Relaxed crystal structures

CsTl2Cl3 (P-3m1), relaxed in PBE:
{"group": "P-3m1", "cell": {"a": 5.569, "c": 7.464}, "sites": [["Cs", "1a", 0, 0, 0], ["Tl", "2d", "1/3", "2/3", 0.3737], ["Cl", "1b", 0, 0, 0.5], ["Cl", "2d", "1/3", "2/3", 0.7904]]}

CsTl2Cl3 (Cmcm), relaxed in PBE:
{"group": "Cmcm", "cell": {"a": 4.475, "b": 13.361, "c": 14.804}, "sites": [["Cs", "4c", 0, 0.3896, 0.25], ["Tl", "8f", 0, 0.3683, 0.5819], ["Cl", "4c", 0, 0.1229, 0.25], ["Cl", "8f", 0, 0.1471, 0.5728]]}

CsPb2Br2Cl3 (I4cm), relaxed in PBE:
{"group": "I4cm", "cell": {"a": 8.33, "c": 15.931}, "sites": [["Cs", "4a", 0, 0, 0.24], ["Pb", "8c", 0.1696, 0.6696, 0.0024], ["Cl", "4a", 0, 0, 0.0053], ["Cl", "8c", 0.3464, 0.8464, 0.1184], ["Br", "8c", 0.1548, 0.6548, 0.3746]]}

CsAuCl2 (R-3m), relaxed in PBE:
{"group": "R-3m", "cell": {"a": 6.584, "c": 11.647}, "sites": [["Cs", "3a", 0, 0, 0], ["Au", "3b", 0, 0, 0.5], ["Cl", "6c", 0, 0, 0.3037]]}

CsPb2I2Cl3 (C2/c), relaxed in PBE:
{"group": "I2/a", "cell": {"a": 16.309, "b": 8.462, "c": 8.581, "beta": 91.71}, "sites": [["Cs", "4e", 0.25, 0.0604, 0], ["Pb", "8f", 0.006, 0.6537, 0.1851], ["Cl", "4a", 0, 0, 0], ["Cl", "8f", 0.8883, 0.8412, 0.3264], ["I", "8f", 0.1383, 0.8518, 0.3643]]}

CsTl2HgCl5 (I4/mcm), relaxed in PBE:
{"group": "I4/mcm", "cell": {"a": 8.805, "c": 15.643}, "sites": [["Cs", "4a", 0, 0, 0.25], ["Tl", "8h", 0.1705, 0.6705, 0], ["Hg", "4b", 0, 0.5, 0.25], ["Cl", "4c", 0, 0, 0], ["Cl", "16l", 0.1547, 0.6547, 0.3548]]}

CsTl2PbCl5 (Cc), no spin, relaxed in PBE:
{"group": "Ia", "cell": {"a": 16.875, "b": 9.157, "c": 8.84, "beta": 84.93}, "sites": [["Cs", "4a", 0.245, 0.0542, 0], ["Tl", "4a", 0.0154, 0.6779, 0.26], ["Tl", "4a", 1.0196, 0.2875, 0.8679], ["Pb", "4a", 0.2717, 0.5709, 0.0138], ["Cl", "4a", 0.035, 0.005, 0.0372], ["Cl", "4a", 0.4079, 0.5912, 0.1889], ["Cl", "4a", 0.3429, 0.3586, 0.8328], ["Cl", "4a", 0.2019, 0.7238, 0.7755], ["Cl", "4a", 0.1522, 0.3875, 0.1283]]}

CsPb2Br2Cl3 (C2/c), relaxed in PBE:
{"group": "I2/a", "cell": {"a": 15.792, "b": 8.318, "c": 8.353, "beta": 91.2}, "sites": [["Cs", "4e", 0.25, 0.0255, 0], ["Pb", "8f", 0.0029, 0.6687, 0.1701], ["Cl", "4a", 0, 0, 0], ["Cl", "8f", 0.884, 0.8449, 0.3385], ["Br", "8f", 0.1294, 0.8486, 0.3539]]}
